Relaxed structures from a DFT study of Cu on Mo's site at the ⟨100⟩ edge dislocation in Mo (Im-3m)

They can include metastable forms and reference structures, such as a clean host or a free molecule. Learned potentials proposed many of the starting structures, and made any amorphous part.

The defect in the dipole's cell (CuMo587), relaxed in PBEsol with the first 378 atoms held:
588
Lattice="33.1361 0 0 0.0801 30.9729 2.2131 0 0 8.8525" pbc="T T T"
Mo 2.434 0.115 2.214
Mo 15.677 0.063 2.215
Mo 5.752 0.269 2.214
Mo 12.323 0.321 2.215
Mo 9.05 0.395 2.215
Mo 23.997 1.814 2.214
Mo 20.755 1.873 2.214
Mo 27.247 1.895 2.215
Mo 30.522 2.029 2.214
Mo 17.471 2.063 2.214
Mo 0.67 2.172 2.214
Mo 3.99 2.324 2.214
Mo 14.122 2.3 2.215
Mo 7.349 2.524 2.214
Mo 10.694 2.629 2.215
Mo 22.416 4.029 2.215
Mo 25.617 4.036 2.215
Mo 19.206 4.133 2.215
Mo 28.83 4.128 2.214
Mo 15.973 4.303 2.215
Mo 32.056 4.253 2.214
Mo 2.166 4.386 2.214
Mo 5.458 4.538 2.214
Mo 12.685 4.525 2.216
Mo 8.857 4.796 2.215
Mo 24.039 6.228 2.215
Mo 20.884 6.273 2.215
Mo 27.196 6.273 2.215
Mo 17.724 6.394 2.215
Mo 30.359 6.372 2.214
Mo 0.39 6.494 2.215
Mo 3.573 6.622 2.215
Mo 11.289 6.626 2.218
Mo 14.548 6.554 2.215
Mo 6.757 6.777 2.215
Mo 19.416 8.543 2.215
Mo 22.511 8.459 2.215
Mo 25.614 8.457 2.215
Mo 28.721 8.528 2.214
Mo 31.82 8.642 2.214
Mo 16.344 8.687 2.215
Mo 1.76 8.773 2.214
Mo 13.34 8.846 2.216
Mo 4.787 8.926 2.214
Mo 7.712 9.121 2.216
Mo 10.466 9.086 2.216
Mo 21.018 10.728 2.215
Mo 24.078 10.677 2.214
Mo 27.144 10.715 2.214
Mo 30.202 10.817 2.214
Mo 17.98 10.856 2.215
Mo 0.104 10.951 2.214
Mo 14.979 11.032 2.215
Mo 3.113 11.105 2.214
Mo 12.019 11.245 2.215
Mo 6.087 11.284 2.215
Mo 9.059 11.44 2.216
Mo 31.664 13.139 2.214
Mo 1.531 13.295 2.214
Mo 13.554 13.409 2.215
Mo 4.524 13.46 2.214
Mo 7.526 13.598 2.215
Mo 10.556 13.59 2.215
Mo 33.128 15.487 2.214
Mo 2.993 15.645 2.214
Mo 6.005 15.781 2.215
Mo 9.036 15.83 2.215
Mo 12.066 15.757 2.214
Mo 1.456 17.835 2.215
Mo 4.477 17.969 2.215
Mo 10.555 18.044 2.214
Mo 7.514 18.054 2.215
Mo 2.918 20.157 2.215
Mo 5.977 20.26 2.215
Mo 9.043 20.297 2.214
Mo 1.3 22.333 2.214
Mo 4.4 22.446 2.214
Mo 7.506 22.517 2.214
Mo 10.61 22.515 2.213
Mo 2.761 24.602 2.214
Mo 5.925 24.702 2.214
Mo 9.081 24.747 2.214
Mo 1.064 26.721 2.214
Mo 4.29 26.847 2.214
Mo 7.504 26.938 2.214
Mo 10.705 26.945 2.214
Mo 32.45 28.802 2.214
Mo 2.599 28.945 2.214
Mo 5.874 29.08 2.214
Mo 12.366 29.101 2.214
Mo 9.124 29.161 2.214
Mo 30.687 30.859 2.214
Mo 0.778 0.038 4.427
Mo 4.091 0.192 4.427
Mo 13.983 0.196 4.428
Mo 7.407 0.346 4.428
Mo 10.68 0.395 4.428
Mo 22.375 1.824 4.427
Mo 25.617 1.842 4.427
Mo 19.115 1.961 4.427
Mo 28.881 1.958 4.428
Mo 32.161 2.1 4.427
Mo 2.322 2.247 4.427
Mo 15.801 2.174 4.428
Mo 5.661 2.414 4.427
Mo 12.339 2.514 4.428
Mo 9 2.595 4.428
Mo 24.013 4.018 4.428
Mo 20.811 4.069 4.428
Mo 27.222 4.077 4.428
Mo 17.583 4.215 4.428
Mo 30.44 4.188 4.428
Mo 0.538 4.319 4.428
Mo 14.342 4.405 4.428
Mo 3.791 4.456 4.427
Mo 7.144 4.661 4.428
Mo 10.455 4.899 4.429
Mo 22.459 6.238 4.428
Mo 25.615 6.241 4.428
Mo 19.301 6.326 4.428
Mo 28.774 6.317 4.427
Mo 31.938 6.432 4.428
Mo 16.128 6.475 4.428
Mo 1.97 6.557 4.427
Mo 12.932 6.615 4.43
Mo 5.148 6.69 4.428
Mo 8.415 6.878 4.427
Mo 24.06 8.447 4.428
Mo 20.96 8.493 4.428
Mo 27.167 8.486 4.428
Mo 17.872 8.609 4.428
Mo 30.271 8.582 4.427
Mo 0.225 8.705 4.427
Mo 3.281 8.844 4.428
Mo 14.824 8.769 4.429
Mo 11.86 8.926 4.429
Mo 6.259 9.002 4.428
Mo 9.098 9.301 4.43
Mo 22.546 10.692 4.428
Mo 25.611 10.685 4.427
Mo 19.496 10.786 4.428
Mo 28.675 10.76 4.427
Mo 16.474 10.94 4.428
Mo 31.725 10.88 4.427
Mo 1.613 11.026 4.427
Mo 13.495 11.123 4.428
Mo 4.602 11.191 4.428
Mo 7.555 11.398 4.428
Mo 10.557 11.389 4.429
Mo 30.156 13.068 4.427
Mo 0.031 13.216 4.427
Mo 15.046 13.31 4.428
Mo 3.028 13.378 4.427
Mo 6.022 13.54 4.428
Mo 12.062 13.508 4.428
Mo 9.043 13.622 4.428
Mo 31.628 15.407 4.428
Mo 1.492 15.567 4.427
Mo 4.498 15.715 4.428
Mo 7.518 15.821 4.428
Mo 10.553 15.811 4.428
Mo 33.089 17.759 4.428
Mo 2.965 17.906 4.428
Mo 5.994 18.022 4.428
Mo 12.071 18.002 4.427
Mo 9.035 18.062 4.428
Mo 1.396 20.094 4.428
Mo 4.446 20.214 4.428
Mo 7.51 20.289 4.427
Mo 10.575 20.283 4.427
Mo 2.85 22.392 4.428
Mo 5.954 22.488 4.427
Mo 9.06 22.527 4.427
Mo 1.182 24.542 4.427
Mo 4.346 24.657 4.427
Mo 7.506 24.734 4.427
Mo 10.661 24.736 4.427
Mo 32.583 26.655 4.427
Mo 2.68 26.786 4.427
Mo 5.898 26.898 4.427
Mo 12.31 26.905 4.427
Mo 9.107 26.956 4.427
Mo 0.96 28.874 4.427
Mo 4.24 29.016 4.427
Mo 14.005 29.014 4.428
Mo 7.503 29.132 4.427
Mo 10.745 29.151 4.428
Mo 29.029 30.782 4.428
Mo 32.342 30.936 4.427
Mo 2.434 0.115 6.641
Mo 15.677 0.063 6.641
Mo 5.753 0.269 6.64
Mo 12.323 0.321 6.641
Mo 9.05 0.395 6.641
Mo 23.997 1.814 6.641
Mo 20.755 1.873 6.64
Mo 27.247 1.895 6.641
Mo 30.522 2.029 6.641
Mo 17.471 2.063 6.641
Mo 0.67 2.172 6.641
Mo 3.99 2.324 6.64
Mo 14.122 2.3 6.641
Mo 7.349 2.524 6.641
Mo 10.694 2.629 6.641
Mo 22.416 4.029 6.641
Mo 25.617 4.036 6.641
Mo 19.206 4.133 6.641
Mo 28.83 4.128 6.641
Mo 15.973 4.303 6.641
Mo 32.056 4.253 6.641
Mo 2.166 4.386 6.641
Mo 5.458 4.538 6.64
Mo 12.685 4.525 6.642
Mo 8.857 4.797 6.641
Mo 24.039 6.228 6.641
Mo 20.884 6.273 6.641
Mo 27.196 6.273 6.641
Mo 17.724 6.394 6.641
Mo 30.359 6.372 6.64
Mo 0.39 6.494 6.641
Mo 3.573 6.622 6.641
Mo 11.289 6.626 6.643
Mo 14.548 6.554 6.642
Mo 6.757 6.777 6.641
Mo 19.416 8.543 6.641
Mo 22.511 8.459 6.641
Mo 25.614 8.457 6.641
Mo 28.721 8.528 6.641
Mo 31.82 8.642 6.64
Mo 16.344 8.687 6.642
Mo 1.76 8.773 6.64
Mo 13.34 8.846 6.643
Mo 4.787 8.926 6.641
Mo 7.712 9.121 6.642
Mo 10.466 9.086 6.643
Mo 21.018 10.728 6.641
Mo 24.078 10.677 6.641
Mo 27.144 10.715 6.64
Mo 30.202 10.817 6.64
Mo 17.98 10.856 6.641
Mo 0.104 10.951 6.64
Mo 14.979 11.032 6.641
Mo 3.113 11.105 6.64
Mo 12.019 11.245 6.641
Mo 6.087 11.284 6.641
Mo 9.059 11.44 6.642
Mo 31.664 13.139 6.64
Mo 1.531 13.295 6.64
Mo 13.554 13.409 6.641
Mo 4.524 13.46 6.64
Mo 7.526 13.598 6.641
Mo 10.556 13.59 6.641
Mo 33.128 15.487 6.64
Mo 2.993 15.645 6.641
Mo 6.005 15.781 6.641
Mo 9.036 15.83 6.641
Mo 12.066 15.757 6.641
Mo 1.456 17.835 6.641
Mo 4.477 17.969 6.641
Mo 10.555 18.044 6.64
Mo 7.514 18.054 6.641
Mo 2.918 20.157 6.641
Mo 5.977 20.26 6.641
Mo 9.043 20.297 6.64
Mo 1.3 22.333 6.641
Mo 4.4 22.446 6.641
Mo 7.506 22.517 6.64
Mo 10.61 22.515 6.64
Mo 2.761 24.602 6.641
Mo 5.925 24.702 6.64
Mo 9.081 24.747 6.64
Mo 1.064 26.721 6.64
Mo 4.29 26.847 6.64
Mo 7.504 26.938 6.64
Mo 10.705 26.945 6.64
Mo 32.45 28.802 6.641
Mo 2.599 28.945 6.64
Mo 5.874 29.08 6.64
Mo 12.366 29.101 6.641
Mo 9.124 29.161 6.64
Mo 30.687 30.859 6.641
Mo 0.778 0.038 8.854
Mo 4.091 0.192 8.854
Mo 13.983 0.196 8.854
Mo 7.407 0.346 8.854
Mo 10.68 0.395 8.855
Mo 22.375 1.824 8.854
Mo 25.617 1.842 8.854
Mo 19.115 1.961 8.854
Mo 28.881 1.958 8.855
Mo 32.161 2.1 8.854
Mo 2.322 2.247 8.854
Mo 15.801 2.174 8.855
Mo 5.661 2.414 8.854
Mo 12.339 2.514 8.855
Mo 9 2.595 8.855
Mo 24.013 4.018 8.855
Mo 20.811 4.069 8.854
Mo 27.222 4.077 8.854
Mo 17.583 4.215 8.854
Mo 30.44 4.188 8.854
Mo 0.538 4.319 8.854
Mo 14.341 4.405 8.855
Mo 3.791 4.456 8.854
Mo 7.144 4.661 8.855
Mo 10.456 4.897 8.856
Mo 22.459 6.238 8.855
Mo 25.615 6.241 8.855
Mo 19.301 6.326 8.855
Mo 28.774 6.317 8.854
Mo 31.938 6.432 8.855
Mo 16.128 6.475 8.855
Mo 1.97 6.557 8.854
Mo 12.932 6.615 8.857
Mo 5.148 6.69 8.855
Mo 8.415 6.878 8.854
Mo 24.06 8.447 8.855
Mo 20.96 8.493 8.855
Mo 27.167 8.486 8.854
Mo 17.872 8.609 8.855
Mo 30.271 8.582 8.854
Mo 0.225 8.705 8.854
Mo 3.281 8.844 8.854
Mo 14.824 8.769 8.856
Mo 11.86 8.926 8.856
Mo 6.259 9.002 8.855
Mo 9.098 9.301 8.856
Mo 22.546 10.692 8.854
Mo 25.611 10.685 8.854
Mo 19.496 10.786 8.855
Mo 28.675 10.76 8.854
Mo 16.474 10.94 8.855
Mo 31.725 10.88 8.854
Mo 1.613 11.026 8.854
Mo 13.495 11.123 8.855
Mo 4.602 11.192 8.854
Mo 7.555 11.398 8.854
Mo 10.557 11.389 8.855
Mo 30.156 13.068 8.854
Mo 0.031 13.216 8.854
Mo 15.046 13.31 8.855
Mo 3.028 13.378 8.854
Mo 6.022 13.54 8.855
Mo 12.062 13.508 8.855
Mo 9.043 13.622 8.855
Mo 31.628 15.407 8.854
Mo 1.492 15.567 8.854
Mo 4.498 15.715 8.855
Mo 7.518 15.821 8.855
Mo 10.553 15.811 8.854
Mo 33.089 17.759 8.855
Mo 2.965 17.906 8.854
Mo 5.994 18.022 8.855
Mo 12.071 18.002 8.854
Mo 9.035 18.062 8.854
Mo 1.396 20.094 8.855
Mo 4.446 20.214 8.854
Mo 7.51 20.289 8.854
Mo 10.575 20.283 8.854
Mo 2.85 22.392 8.854
Mo 5.954 22.488 8.854
Mo 9.06 22.527 8.854
Mo 1.182 24.542 8.854
Mo 4.346 24.657 8.854
Mo 7.506 24.734 8.854
Mo 10.661 24.736 8.853
Mo 32.583 26.655 8.854
Mo 2.68 26.786 8.854
Mo 5.898 26.898 8.854
Mo 12.31 26.905 8.854
Mo 9.107 26.956 8.854
Mo 0.96 28.874 8.854
Mo 4.24 29.016 8.854
Mo 14.005 29.014 8.854
Mo 7.503 29.132 8.854
Mo 10.745 29.151 8.854
Mo 29.029 30.782 8.854
Mo 32.342 30.936 8.854
Mo 22.571 12.929 2.214
Mo 25.612 12.927 2.214
Mo 19.541 13.03 2.215
Mo 28.644 13.013 2.214
Mo 16.538 13.208 2.215
Mo 24.093 15.146 2.214
Mo 21.059 15.203 2.214
Mo 27.118 15.21 2.214
Mo 30.127 15.339 2.214
Mo 18.05 15.37 2.214
Mo 15.061 15.579 2.215
Mo 22.572 17.357 2.214
Mo 25.592 17.397 2.214
Mo 19.558 17.521 2.213
Mo 28.584 17.538 2.214
Mo 31.581 17.687 2.215
Mo 16.579 17.754 2.214
Mo 13.581 17.938 2.214
Mo 21.079 19.623 2.213
Mo 24.056 19.561 2.213
Mo 26.992 19.744 2.213
Mo 18.136 19.924 2.213
Mo 29.98 19.885 2.215
Mo 33.006 20.025 2.215
Mo 15.141 20.12 2.214
Mo 12.104 20.249 2.214
Cu 22.556 21.689 2.213
Mo 25.228 21.969 2.213
Mo 19.883 22.07 2.212
Mo 28.26 22.075 2.214
Mo 31.334 22.204 2.214
Mo 16.816 22.28 2.213
Mo 13.72 22.435 2.214
Mo 21.979 24.15 2.21
Mo 26.333 24.248 2.214
Mo 18.627 24.386 2.213
Mo 29.543 24.352 2.214
Mo 32.727 24.477 2.214
Mo 15.426 24.577 2.214
Mo 12.246 24.703 2.214
Mo 23.912 26.065 2.216
Mo 20.593 26.362 2.214
Mo 27.699 26.444 2.215
Mo 17.21 26.65 2.214
Mo 30.954 26.586 2.214
Mo 13.937 26.838 2.214
Mo 22.397 28.412 2.214
Mo 25.726 28.411 2.214
Mo 19.041 28.648 2.214
Mo 29.141 28.655 2.215
Mo 15.669 28.901 2.214
Mo 24.072 30.572 2.214
Mo 20.789 30.679 2.214
Mo 27.358 30.696 2.215
Mo 17.446 30.901 2.214
Mo 24.092 12.915 4.427
Mo 21.054 12.967 4.427
Mo 27.129 12.961 4.428
Mo 18.036 13.11 4.429
Mo 22.576 15.159 4.429
Mo 25.608 15.168 4.426
Mo 19.552 15.278 4.426
Mo 28.623 15.274 4.427
Mo 16.556 15.479 4.428
Mo 13.565 15.676 4.427
Mo 21.061 17.432 4.43
Mo 24.082 17.364 4.426
Mo 27.088 17.469 4.425
Mo 18.071 17.645 4.425
Mo 30.083 17.611 4.428
Mo 15.083 17.854 4.427
Mo 22.564 19.564 4.403
Mo 25.527 19.644 4.426
Mo 19.618 19.801 4.426
Mo 28.489 19.81 4.424
Mo 16.645 20.029 4.423
Mo 31.492 19.956 4.427
Mo 13.626 20.192 4.427
Mo 23.926 21.818 4.398
Mo 21.26 21.944 4.443
Mo 26.784 22.01 4.414
Mo 29.804 22.138 4.424
Mo 18.317 22.179 4.417
Mo 32.884 22.268 4.426
Mo 15.26 22.366 4.424
Mo 12.167 22.485 4.426
Mo 24.682 24.247 4.445
Mo 20.239 24.276 4.422
Mo 27.958 24.293 4.428
Mo 31.143 24.414 4.428
Mo 17.033 24.49 4.423
Mo 13.836 24.65 4.427
Mo 22.308 26.218 4.428
Mo 26.046 26.357 4.427
Mo 18.88 26.533 4.423
Mo 29.342 26.521 4.427
Mo 15.565 26.753 4.425
Mo 24.085 28.339 4.426
Mo 20.735 28.512 4.422
Mo 27.469 28.567 4.427
Mo 30.805 28.73 4.427
Mo 17.349 28.782 4.427
Mo 22.44 30.601 4.428
Mo 25.71 30.611 4.428
Mo 19.126 30.784 4.427
Mo 22.572 12.927 6.641
Mo 25.612 12.928 6.64
Mo 19.542 13.031 6.641
Mo 28.645 13.011 6.64
Mo 16.537 13.206 6.641
Mo 24.092 15.149 6.64
Mo 21.06 15.203 6.64
Mo 27.116 15.215 6.64
Mo 30.126 15.339 6.641
Mo 18.053 15.376 6.641
Mo 15.063 15.579 6.64
Mo 22.57 17.384 6.64
Mo 25.59 17.406 6.64
Mo 19.56 17.532 6.64
Mo 28.584 17.54 6.641
Mo 31.582 17.687 6.641
Mo 16.577 17.755 6.64
Mo 13.579 17.936 6.64
Mo 24.059 19.563 6.64
Mo 21.084 19.66 6.639
Mo 27.004 19.736 6.64
Mo 18.136 19.923 6.639
Mo 29.986 19.882 6.641
Mo 33.008 20.025 6.641
Mo 15.139 20.117 6.64
Mo 12.103 20.249 6.64
Mo 22.624 21.741 6.638
Mo 25.367 21.932 6.64
Mo 19.76 22.083 6.638
Mo 28.304 22.067 6.641
Mo 31.342 22.203 6.641
Mo 16.778 22.281 6.639
Mo 13.713 22.435 6.64
Mo 21.847 24.175 6.638
Mo 26.351 24.251 6.641
Mo 18.605 24.398 6.64
Mo 29.546 24.351 6.64
Mo 32.727 24.477 6.64
Mo 15.42 24.579 6.64
Mo 12.245 24.704 6.64
Mo 23.901 26.074 6.641
Mo 20.555 26.395 6.64
Mo 27.703 26.451 6.641
Mo 30.956 26.587 6.64
Mo 17.197 26.654 6.64
Mo 13.934 26.84 6.641
Mo 22.393 28.414 6.64
Mo 25.726 28.408 6.641
Mo 19.031 28.655 6.64
Mo 29.141 28.655 6.641
Mo 15.669 28.901 6.641
Mo 24.073 30.572 6.641
Mo 20.789 30.678 6.64
Mo 27.358 30.696 6.641
Mo 17.443 30.903 6.641
Mo 21.06 17.432 8.849
Mo 21.259 21.943 8.834
Mo 24.682 24.247 8.837
Mo 24.092 12.915 8.853
Mo 21.054 12.967 8.854
Mo 27.13 12.961 8.852
Mo 18.036 13.11 8.853
Mo 22.575 15.159 8.852
Mo 25.609 15.168 8.854
Mo 19.552 15.278 8.855
Mo 28.623 15.275 8.853
Mo 16.556 15.479 8.852
Mo 13.565 15.676 8.853
Mo 24.082 17.364 8.854
Mo 27.087 17.469 8.855
Mo 18.071 17.645 8.856
Mo 30.084 17.611 8.854
Mo 15.083 17.854 8.854
Mo 22.564 19.564 8.876
Mo 25.527 19.644 8.854
Mo 19.618 19.8 8.852
Mo 28.489 19.81 8.858
Mo 16.645 20.029 8.856
Mo 31.492 19.956 8.855
Mo 13.626 20.192 8.853
Mo 23.924 21.82 8.881
Mo 26.784 22.01 8.866
Mo 29.804 22.138 8.857
Mo 18.317 22.18 8.861
Mo 32.884 22.268 8.856
Mo 15.26 22.366 8.856
Mo 12.167 22.485 8.854
Mo 20.239 24.277 8.856
Mo 27.958 24.293 8.853
Mo 31.143 24.414 8.853
Mo 17.033 24.49 8.856
Mo 13.836 24.65 8.853
Mo 22.31 26.218 8.851
Mo 26.045 26.358 8.855
Mo 18.879 26.533 8.857
Mo 29.342 26.521 8.855
Mo 15.566 26.752 8.856
Mo 24.085 28.339 8.855
Mo 20.735 28.512 8.857
Mo 27.47 28.567 8.856
Mo 30.805 28.73 8.854
Mo 17.349 28.782 8.854
Mo 22.44 30.601 8.853
Mo 25.71 30.611 8.853
Mo 19.126 30.784 8.854
